Relaxed structures from a DFT study of these cases:
- the reaction RuCl2* + CO(g) → RuCl2(CO)* at the added Ru atom (originally bonded to 3 Ru) on Ru(0001) with an adatom
- the reaction RuCl2(CO)* → RuCl2(CO)(g) at the added Ru atom (originally bonded to 3 Ru) on Ru(0001) with an adatom
- the reaction Ru* + 2 HCl(g) + CO(g) → RuCl2(CO)(g) + H2(g) at the added Ru atom (originally bonded to 3 Ru) on Ru(0001) with an adatom
- the etch reaction Ru(s) + 2 HCl(g) + CO(g) → RuCl2(CO)(g) + H2(g) of bulk Ru (P63/mmc)
- the added Ru atom (originally bonded to 3 Ru) carrying 2 Cl and 1 CO on Ru(0001) with an adatom
- the added Ru atom (originally bonded to 3 Ru) carrying 2 Cl on Ru(0001) with an adatom

They can include metastable forms and reference structures, such as a clean host or a free molecule. Learned potentials proposed many of the starting structures, and made any amorphous part.

A slab (2 Cl and 76 Ru atoms), relaxed in r2SCAN+rVV10 with the first 25 atoms held:
78
Lattice="13.485 0 0 6.7425 11.6784 0 0 0 25" pbc="T T F"
Ru 0 0 6
Ru 2.697 0 6
Ru 5.394 0 6
Ru 8.091 0 6
Ru 10.788 0 6
Ru 1.349 2.336 6
Ru 4.045 2.336 6
Ru 6.742 2.336 6
Ru 9.44 2.336 6
Ru 12.137 2.336 6
Ru 2.697 4.671 6
Ru 5.394 4.671 6
Ru 8.091 4.671 6
Ru 10.788 4.671 6
Ru 13.485 4.671 6
Ru 4.045 7.007 6
Ru 6.742 7.007 6
Ru 9.44 7.007 6
Ru 12.137 7.007 6
Ru 14.834 7.007 6
Ru 5.394 9.343 6
Ru 8.091 9.343 6
Ru 10.788 9.343 6
Ru 13.485 9.343 6
Ru 16.182 9.343 6
Ru 10.787 1.562 8.043
Ru 4.045 3.893 8.046
Ru 5.391 6.232 8.047
Ru 8.073 6.226 8.033
Ru 13.502 6.226 8.033
Ru 16.183 6.233 8.047
Ru 14.837 8.567 8.05
Ru 17.53 8.566 8.048
Ru 8.087 10.902 8.05
Ru 13.489 10.902 8.05
Ru 2.698 1.555 8.054
Ru 5.391 1.554 8.054
Ru 8.092 1.559 8.056
Ru 13.483 1.561 8.056
Ru 6.74 3.894 8.057
Ru 9.446 3.898 8.066
Ru 12.13 3.898 8.066
Ru 14.834 3.893 8.058
Ru 10.788 6.24 8.055
Ru 6.738 8.566 8.05
Ru 9.43 8.567 8.063
Ru 12.145 8.567 8.063
Ru 10.787 10.897 8.059
Ru 16.182 10.902 8.052
Ru 18.878 10.902 8.052
Ru 2.685 0.015 10.101
Ru 5.406 0.016 10.102
Ru 8.096 0.009 10.106
Ru 13.478 0.009 10.106
Ru 1.352 2.333 10.104
Ru 4.046 2.339 10.102
Ru 6.738 2.333 10.103
Ru 9.426 2.32 10.098
Ru 12.15 2.32 10.098
Ru 2.702 4.677 10.102
Ru 5.39 4.678 10.102
Ru 8.055 4.66 10.099
Ru 13.521 4.66 10.099
Ru 6.739 7.003 10.097
Ru 9.292 7.047 10.137
Ru 12.284 7.047 10.137
Ru 14.837 7.004 10.098
Ru 17.531 7.01 10.102
Ru 8.057 9.35 10.102
Ru 13.52 9.349 10.102
Ru 16.19 9.346 10.101
Ru 18.872 9.347 10.1
Ru 17.531 11.674 10.1
Ru 10.788 4.609 10.182
Ru 10.788 9.373 10.169
Ru 10.788 6.915 11.945
Cl 10.791 4.724 12.615
Cl 10.788 9.127 12.627

A slab (2 Cl and 76 Ru atoms), relaxed in r2SCAN+rVV10 with the first 25 atoms held:
78
Lattice="13.485 0 0 6.7425 11.6784 0 0 0 25" pbc="T T F"
Ru 0 0 6
Ru 2.697 0 6
Ru 5.394 0 6
Ru 8.091 0 6
Ru 10.788 0 6
Ru 1.349 2.336 6
Ru 4.045 2.336 6
Ru 6.742 2.336 6
Ru 9.44 2.336 6
Ru 12.137 2.336 6
Ru 2.697 4.671 6
Ru 5.394 4.671 6
Ru 8.091 4.671 6
Ru 10.788 4.671 6
Ru 13.485 4.671 6
Ru 4.045 7.007 6
Ru 6.742 7.007 6
Ru 9.44 7.007 6
Ru 12.137 7.007 6
Ru 14.834 7.007 6
Ru 5.394 9.343 6
Ru 8.091 9.343 6
Ru 10.788 9.343 6
Ru 13.485 9.343 6
Ru 16.182 9.343 6
Ru 2.697 1.557 8.046
Ru 8.091 1.552 8.049
Ru 10.788 1.552 8.05
Ru 13.483 1.553 8.047
Ru 12.148 3.879 8.032
Ru 5.39 6.231 8.05
Ru 9.433 8.581 8.032
Ru 14.829 8.562 8.043
Ru 8.087 10.9 8.047
Ru 18.878 10.899 8.048
Ru 5.395 1.56 8.054
Ru 4.049 3.893 8.054
Ru 6.745 3.894 8.059
Ru 9.441 3.884 8.063
Ru 14.834 3.891 8.058
Ru 8.084 6.234 8.063
Ru 10.778 6.223 8.055
Ru 13.477 6.231 8.066
Ru 16.179 6.229 8.056
Ru 6.738 8.567 8.05
Ru 12.135 8.556 8.066
Ru 17.529 8.563 8.052
Ru 10.787 10.901 8.058
Ru 13.484 10.897 8.056
Ru 16.18 10.899 8.052
Ru 2.689 0.001 10.102
Ru 5.395 0.005 10.104
Ru 1.345 2.329 10.102
Ru 4.043 2.334 10.102
Ru 6.735 2.317 10.101
Ru 9.451 2.302 10.102
Ru 12.141 2.334 10.098
Ru 10.825 4.523 10.137
Ru 13.512 4.646 10.1
Ru 2.701 4.67 10.104
Ru 5.374 4.673 10.102
Ru 6.719 7.034 10.102
Ru 14.853 7.003 10.098
Ru 17.52 7.007 10.106
Ru 9.331 7.113 10.136
Ru 8.092 9.347 10.098
Ru 16.186 9.345 10.099
Ru 18.872 9.348 10.101
Ru 10.78 9.379 10.1
Ru 13.491 9.362 10.098
Ru 14.829 11.669 10.106
Ru 17.532 11.67 10.1
Ru 20.225 11.677 10.102
Ru 8.064 4.655 10.169
Ru 12.191 7.039 10.181
Ru 10.193 5.886 11.945
Cl 8.275 4.783 12.625
Cl 12.09 6.98 12.616

A slab (1 C, 2 Cl, 1 O and 76 Ru atoms, net moment 1 μB), relaxed in r2SCAN+rVV10 with the first 25 atoms held:
80
Lattice="13.485 0 0 6.7425 11.6784 0 0 0 25" pbc="T T F"
Ru 0 0 6
Ru 2.697 0 6
Ru 5.394 0 6
Ru 8.091 0 6
Ru 10.788 0 6
Ru 1.349 2.336 6
Ru 4.045 2.336 6
Ru 6.742 2.336 6
Ru 9.44 2.336 6
Ru 12.137 2.336 6
Ru 2.697 4.671 6
Ru 5.394 4.671 6
Ru 8.091 4.671 6
Ru 10.788 4.671 6
Ru 13.485 4.671 6
Ru 4.045 7.007 6
Ru 6.742 7.007 6
Ru 9.44 7.007 6
Ru 12.137 7.007 6
Ru 14.834 7.007 6
Ru 5.394 9.343 6
Ru 8.091 9.343 6
Ru 10.788 9.343 6
Ru 13.485 9.343 6
Ru 16.182 9.343 6
Ru 10.787 1.56 8.049
Ru 4.044 3.894 8.047
Ru 8.08 6.22 8.039
Ru 10.784 6.21 8.037
Ru 13.506 6.216 8.02
Ru 12.151 8.577 8.037
Ru 10.79 10.914 8.039
Ru 16.179 10.899 8.049
Ru 18.879 10.9 8.048
Ru 2.694 1.557 8.058
Ru 5.394 1.556 8.06
Ru 8.09 1.557 8.059
Ru 13.484 1.559 8.059
Ru 6.744 3.893 8.06
Ru 9.439 3.892 8.06
Ru 12.132 3.889 8.06
Ru 14.83 3.892 8.062
Ru 5.393 6.231 8.058
Ru 16.181 6.232 8.062
Ru 6.739 8.568 8.058
Ru 9.429 8.57 8.053
Ru 14.834 8.57 8.06
Ru 17.528 8.564 8.059
Ru 8.086 10.901 8.058
Ru 13.485 10.901 8.06
Ru 12.125 7.014 10.037
Ru 2.699 0.031 10.101
Ru 5.39 0.025 10.105
Ru 8.102 0.014 10.103
Ru 10.786 0.001 10.106
Ru 13.469 0.018 10.101
Ru 1.349 2.337 10.106
Ru 4.044 2.333 10.106
Ru 6.737 2.339 10.106
Ru 9.433 2.319 10.103
Ru 12.142 2.318 10.104
Ru 5.395 4.674 10.106
Ru 8.067 4.662 10.105
Ru 13.506 4.664 10.1
Ru 16.176 4.675 10.106
Ru 4.044 7.005 10.106
Ru 6.717 6.99 10.101
Ru 9.444 7.02 10.109
Ru 14.85 6.992 10.1
Ru 10.779 9.332 10.109
Ru 16.2 9.347 10.104
Ru 18.856 9.348 10.101
Ru 8.056 9.363 10.143
Ru 10.785 4.672 10.15
Ru 13.483 9.345 10.151
C 9.547 8.498 11.799
Ru 11.148 7.578 12.239
O 8.57 9.064 12.298
Cl 10.952 5.214 12.558
Cl 13.092 8.933 12.558

A slab (1 C, 2 Cl, 1 O and 76 Ru atoms, net moment 1.4 μB), relaxed in r2SCAN+rVV10 with the first 25 atoms held:
80
Lattice="13.485 0 0 6.7425 11.6784 0 0 0 25" pbc="T T F"
Ru 0 0 6
Ru 2.697 0 6
Ru 5.394 0 6
Ru 8.091 0 6
Ru 10.788 0 6
Ru 1.349 2.336 6
Ru 4.045 2.336 6
Ru 6.742 2.336 6
Ru 9.44 2.336 6
Ru 12.137 2.336 6
Ru 2.697 4.671 6
Ru 5.394 4.671 6
Ru 8.091 4.671 6
Ru 10.788 4.671 6
Ru 13.485 4.671 6
Ru 4.045 7.007 6
Ru 6.742 7.007 6
Ru 9.44 7.007 6
Ru 12.137 7.007 6
Ru 14.834 7.007 6
Ru 5.394 9.343 6
Ru 8.091 9.343 6
Ru 10.788 9.343 6
Ru 13.485 9.343 6
Ru 16.182 9.343 6
Ru 10.789 1.558 8.048
Ru 8.064 6.218 8.029
Ru 10.781 6.224 8.02
Ru 9.438 8.587 8.043
Ru 17.534 8.564 8.049
Ru 2.698 1.56 8.056
Ru 5.398 1.557 8.059
Ru 8.091 1.557 8.054
Ru 13.486 1.56 8.052
Ru 4.052 3.894 8.051
Ru 6.745 3.896 8.067
Ru 9.443 3.894 8.058
Ru 12.144 3.903 8.064
Ru 14.83 3.895 8.059
Ru 5.395 6.233 8.053
Ru 13.488 6.23 8.054
Ru 16.185 6.235 8.058
Ru 6.743 8.567 8.06
Ru 12.135 8.566 8.059
Ru 14.832 8.563 8.051
Ru 8.089 10.901 8.052
Ru 10.795 10.904 8.06
Ru 13.489 10.9 8.058
Ru 16.183 10.901 8.051
Ru 18.883 10.901 8.05
Ru 9.402 7.044 10.044
Ru 2.692 0.025 10.1
Ru 5.41 0.023 10.106
Ru 13.483 0.008 10.104
Ru 1.349 2.336 10.107
Ru 4.05 2.341 10.103
Ru 6.734 2.322 10.108
Ru 9.442 2.307 10.094
Ru 12.149 2.321 10.098
Ru 10.783 4.64 10.143
Ru 2.707 4.671 10.102
Ru 5.39 4.682 10.106
Ru 8.097 4.666 10.132
Ru 13.52 4.652 10.111
Ru 4.053 7.009 10.107
Ru 6.742 7.015 10.101
Ru 14.872 7.008 10.101
Ru 8.064 9.35 10.099
Ru 16.189 9.347 10.099
Ru 18.877 9.346 10.104
Ru 10.779 9.369 10.146
Ru 13.521 9.358 10.103
Ru 14.84 11.677 10.107
Ru 17.535 11.673 10.101
Ru 12.214 7.001 10.184
Ru 10.441 6.918 12.207
C 12.437 6.861 12.157
Cl 9.534 4.716 12.342
Cl 10.468 9.248 12.591
O 13.14 6.784 13.102

A slab (1 C, 2 Cl, 1 O and 76 Ru atoms), relaxed in r2SCAN+rVV10 with the first 25 atoms held:
80
Lattice="13.485 0 0 6.7425 11.6784 0 0 0 25" pbc="T T F"
Ru 0 0 6
Ru 2.697 0 6
Ru 5.394 0 6
Ru 8.091 0 6
Ru 10.788 0 6
Ru 1.349 2.336 6
Ru 4.045 2.336 6
Ru 6.742 2.336 6
Ru 9.44 2.336 6
Ru 12.137 2.336 6
Ru 2.697 4.671 6
Ru 5.394 4.671 6
Ru 8.091 4.671 6
Ru 10.788 4.671 6
Ru 13.485 4.671 6
Ru 4.045 7.007 6
Ru 6.742 7.007 6
Ru 9.44 7.007 6
Ru 12.137 7.007 6
Ru 14.834 7.007 6
Ru 5.394 9.343 6
Ru 8.091 9.343 6
Ru 10.788 9.343 6
Ru 13.485 9.343 6
Ru 16.182 9.343 6
Ru 4.044 3.89 8.05
Ru 9.419 3.884 8.045
Ru 12.146 3.885 8.031
Ru 6.742 8.564 8.049
Ru 12.139 8.582 8.037
Ru 17.53 8.562 8.05
Ru 18.877 10.9 8.05
Ru 2.696 1.556 8.058
Ru 5.392 1.552 8.052
Ru 8.089 1.552 8.063
Ru 10.793 1.556 8.05
Ru 13.485 1.555 8.066
Ru 6.743 3.895 8.057
Ru 14.832 3.887 8.063
Ru 5.396 6.227 8.053
Ru 8.095 6.221 8.073
Ru 10.777 6.233 8.057
Ru 13.504 6.23 8.05
Ru 16.184 6.23 8.054
Ru 9.441 8.558 8.051
Ru 14.835 8.565 8.053
Ru 8.09 10.903 8.056
Ru 10.788 10.899 8.066
Ru 13.487 10.895 8.054
Ru 16.181 10.9 8.054
Ru 2.689 0.015 10.108
Ru 1.371 2.323 10.11
Ru 4.045 2.334 10.105
Ru 6.735 2.335 10.107
Ru 9.403 2.311 10.092
Ru 12.143 2.354 10.119
Ru 10.778 4.619 10.072
Ru 2.706 4.673 10.105
Ru 5.392 4.669 10.105
Ru 8.06 4.658 10.114
Ru 13.501 4.691 10.102
Ru 4.05 7.004 10.105
Ru 6.725 7.008 10.103
Ru 12.188 6.995 10.074
Ru 14.856 7.012 10.106
Ru 10.786 9.342 10.13
Ru 13.495 9.339 10.101
Ru 16.187 9.349 10.103
Ru 18.874 9.344 10.102
Ru 8.063 9.361 10.093
Ru 6.738 11.662 10.108
Ru 12.143 11.676 10.105
Ru 14.828 11.67 10.108
Ru 17.526 11.662 10.101
Ru 9.413 7.015 10.164
Cl 11.421 3.605 12.32
Ru 11.375 6.034 12.259
Cl 10.256 8.085 12.295
C 12.881 6.368 13.233
O 13.892 6.607 13.739

A slab (1 C, 2 Cl, 1 O and 76 Ru atoms), relaxed in r2SCAN+rVV10 with the first 25 atoms held:
80
Lattice="13.485 0 0 6.7425 11.6784 0 0 0 25" pbc="T T F"
Ru 0 0 6
Ru 2.697 0 6
Ru 5.394 0 6
Ru 8.091 0 6
Ru 10.788 0 6
Ru 1.349 2.336 6
Ru 4.045 2.336 6
Ru 6.742 2.336 6
Ru 9.44 2.336 6
Ru 12.137 2.336 6
Ru 2.697 4.671 6
Ru 5.394 4.671 6
Ru 8.091 4.671 6
Ru 10.788 4.671 6
Ru 13.485 4.671 6
Ru 4.045 7.007 6
Ru 6.742 7.007 6
Ru 9.44 7.007 6
Ru 12.137 7.007 6
Ru 14.834 7.007 6
Ru 5.394 9.343 6
Ru 8.091 9.343 6
Ru 10.788 9.343 6
Ru 13.485 9.343 6
Ru 16.182 9.343 6
Ru 10.789 1.559 8.048
Ru 12.135 3.887 8.049
Ru 8.077 6.22 8.029
Ru 10.792 6.222 8.047
Ru 13.492 6.235 8.041
Ru 9.436 8.571 8.047
Ru 8.085 10.901 8.049
Ru 10.797 10.902 8.041
Ru 16.183 10.9 8.048
Ru 18.881 10.9 8.048
Ru 2.699 1.562 8.065
Ru 5.399 1.558 8.052
Ru 8.095 1.561 8.055
Ru 13.485 1.557 8.055
Ru 4.047 3.894 8.051
Ru 6.748 3.893 8.056
Ru 9.436 3.888 8.063
Ru 14.839 3.893 8.065
Ru 5.397 6.233 8.056
Ru 16.185 6.233 8.051
Ru 6.736 8.563 8.063
Ru 12.135 8.563 8.093
Ru 14.831 8.566 8.052
Ru 17.536 8.565 8.055
Ru 13.486 10.897 8.052
Ru 2.7 0.034 10.088
Ru 5.408 0.01 10.099
Ru 8.095 0.004 10.101
Ru 10.786 -0.001 10.099
Ru 13.472 0.014 10.1
Ru 1.351 2.337 10.108
Ru 4.057 2.343 10.106
Ru 6.745 2.337 10.106
Ru 9.441 2.32 10.107
Ru 12.142 2.317 10.101
Ru 2.709 4.677 10.105
Ru 5.399 4.674 10.104
Ru 8.076 4.664 10.102
Ru 10.795 4.653 10.112
Ru 13.516 4.656 10.088
Ru 4.048 7.008 10.106
Ru 6.729 6.998 10.102
Ru 9.428 7 10.097
Ru 12.164 7.001 10.134
Ru 14.849 7.014 10.1
Ru 16.188 9.344 10.101
Ru 8.079 9.358 10.112
Ru 10.797 9.369 10.133
Ru 13.511 9.358 10.12
Ru 18.867 9.352 10.107
Cl 11.715 5.618 12.272
Ru 10.274 7.492 12.337
Cl 9.375 9.68 12.271
C 8.923 6.715 13.271
O 8.009 6.189 13.743

A molecule (1 C, 2 Cl, 1 O and 1 Ru atoms), relaxed in r2SCAN+rVV10:
5
pbc="F F F"
Ru 0.725 0.065 -0.513
Cl -0.586 -0.236 -2.242
Cl 1.623 -1.51 0.717
C -0.478 0.669 0.645
O -1.283 1.012 1.393

A molecule (1 C, 2 Cl, 1 O and 1 Ru atoms, net moment 2 μB), relaxed in r2SCAN+rVV10:
5
pbc="F F F"
Ru -0.432 -0.603 0.3
Cl -0.411 -1.983 -1.475
Cl -0.844 0.224 2.349
C 0.533 0.748 -0.372
O 1.153 1.614 -0.802

A molecule (1 C, 2 Cl, 1 O and 1 Ru atoms, net moment 4 μB), relaxed in r2SCAN+rVV10:
5
pbc="F F F"
Ru -0.162 -0.508 -0.09
Cl -2.173 -0.983 -1.001
Cl 1.124 -2.291 0.423
C 0.434 1.356 0.24
O 0.777 2.425 0.428
